Relaxed point defects in WS2 (P63/mmc)

Each is one defect in a periodic cell, named by the atoms that it adds and removes. Nearby atoms may have rearranged, and its site needn't be the most stable one. Unless it was free, the lattice is the bulk crystal's, which may come from another functional.

One S vacancy (S47W24), relaxed in r2SCAN+rVV10:
71
Lattice="-9.5099 -5.4905 0 9.5099 -5.4905 0 0 0 12.4923" pbc="T T T"
S -3.171 -7.32 1.545
S 0 -7.318 1.542
S 3.171 -7.32 1.545
S -7.923 -4.577 1.542
S -4.754 -4.576 1.546
S -1.585 -4.575 1.546
S 1.585 -4.575 1.546
S 4.754 -4.576 1.546
S 7.923 -4.577 1.542
S -3.171 -1.831 1.546
S 0 -1.832 1.545
S 3.171 -1.831 1.546
W 0 -9.151 3.101
W -4.755 -6.406 3.11
W -1.585 -6.406 3.107
W 1.585 -6.406 3.107
W 4.755 -6.406 3.11
W -6.341 -3.66 3.107
W -3.17 -3.66 3.11
W 0 -3.661 3.11
W 3.17 -3.66 3.11
W 6.341 -3.66 3.107
W -1.585 -0.915 3.107
W 1.585 -0.915 3.107
S -1.581 -10.064 4.669
S 1.581 -10.064 4.669
S -3.169 -7.321 4.671
S 0 -7.325 4.669
S 3.169 -7.321 4.671
S -4.757 -4.575 4.672
S -1.585 -4.577 4.672
S 1.585 -4.577 4.672
S 4.757 -4.575 4.672
S -3.169 -1.829 4.672
S 0 -1.829 4.671
S 3.169 -1.829 4.672
S -3.091 -9.153 7.794
S 3.091 -9.153 7.794
S -1.544 -6.473 7.794
S 1.544 -6.473 7.794
S -4.74 -6.414 7.774
S 4.74 -6.414 7.774
S -7.963 -6.337 7.794
S 7.963 -6.337 7.794
S -3.17 -3.66 7.765
S 3.17 -3.66 7.765
S 0 -3.644 7.774
W -6.343 -7.312 9.327
W -3.147 -7.334 9.348
W 3.147 -7.334 9.348
W 6.343 -7.312 9.327
W -4.764 -4.577 9.327
W -1.579 -4.583 9.327
W 1.579 -4.583 9.327
W 4.764 -4.577 9.327
W 0 -1.803 9.348
W -1.521 -10.029 9.391
W 1.521 -10.029 9.391
W 0 -7.395 9.391
S -7.916 -6.387 10.914
S -4.755 -6.406 10.888
S -1.564 -6.407 10.914
S 1.564 -6.407 10.914
S 4.755 -6.406 10.888
S 7.916 -6.387 10.914
S -6.352 -3.678 10.914
S -3.17 -3.66 10.883
S 0 -3.66 10.888
S 3.17 -3.66 10.883
S 6.352 -3.678 10.914
S 0 -9.151 10.994
